Relaxed point defects in Zr2HfNi2 (Pnnm)

Each is one defect in a periodic cell, named by the atoms that it adds and removes. Nearby atoms may have rearranged, and its site needn't be the most stable one. Unless it was free, the lattice is the bulk crystal's, which may come from another functional.

One interstitial N atom (Hf12NNi24Zr24), relaxed in r2SCAN with the lattice free:
61
Lattice="0.0086 9.0506 0 0 0 9.8183 12.0725 0.0107 0" pbc="T T T"
Hf 4.38 0.514 1.627
Zr 10.951 1.126 1.607
Zr 7.76 2.884 1.629
Ni 2.928 3.377 1.604
Ni 9.152 5.681 1.604
Zr 4.32 6.175 1.629
Zr 1.129 7.932 1.607
Hf 7.7 8.544 1.628
Ni 0.38 3.333 1.691
Ni 11.7 5.725 1.691
Ni 6.418 1.193 3.239
Ni 5.662 7.865 3.239
Ni 8.953 1.165 3.276
Zr 1.749 1.658 3.273
Zr 4.895 3.397 3.258
Hf 10.427 4.016 3.273
Hf 1.653 5.042 3.273
Zr 7.185 5.661 3.258
Zr 10.331 7.4 3.273
Ni 3.127 7.894 3.276
Hf 4.412 0.52 4.903
Zr 10.932 1.142 4.903
Zr 7.739 2.869 4.903
Ni 0.396 3.336 4.903
Ni 2.944 3.382 4.903
Ni 9.136 5.676 4.903
Ni 11.683 5.722 4.903
Zr 4.341 6.189 4.903
Zr 1.148 7.916 4.903
Hf 7.668 8.538 4.903
Ni 8.953 1.165 6.529
Zr 1.749 1.658 6.532
Zr 4.895 3.397 6.547
Hf 10.427 4.016 6.532
Hf 1.653 5.042 6.532
Zr 7.185 5.661 6.547
Zr 10.331 7.4 6.532
Ni 3.127 7.894 6.53
Ni 6.418 1.193 6.566
Ni 5.662 7.865 6.566
Ni 0.38 3.333 8.114
Ni 11.7 5.725 8.114
Hf 4.38 0.514 8.178
Zr 10.951 1.126 8.199
Zr 7.76 2.884 8.176
Ni 2.928 3.377 8.201
Ni 9.152 5.681 8.201
Zr 4.32 6.175 8.176
Zr 1.129 7.932 8.199
Hf 7.7 8.544 8.178
Ni 6.405 1.196 9.812
Ni 8.935 1.188 9.812
Zr 1.623 1.603 9.812
Zr 4.902 3.401 9.812
Hf 10.471 4.02 9.812
Hf 1.608 5.038 9.812
Zr 7.178 5.657 9.812
Zr 10.457 7.455 9.812
Ni 3.145 7.871 9.812
Ni 5.675 7.862 9.812
N 0.008 9.049 9.812
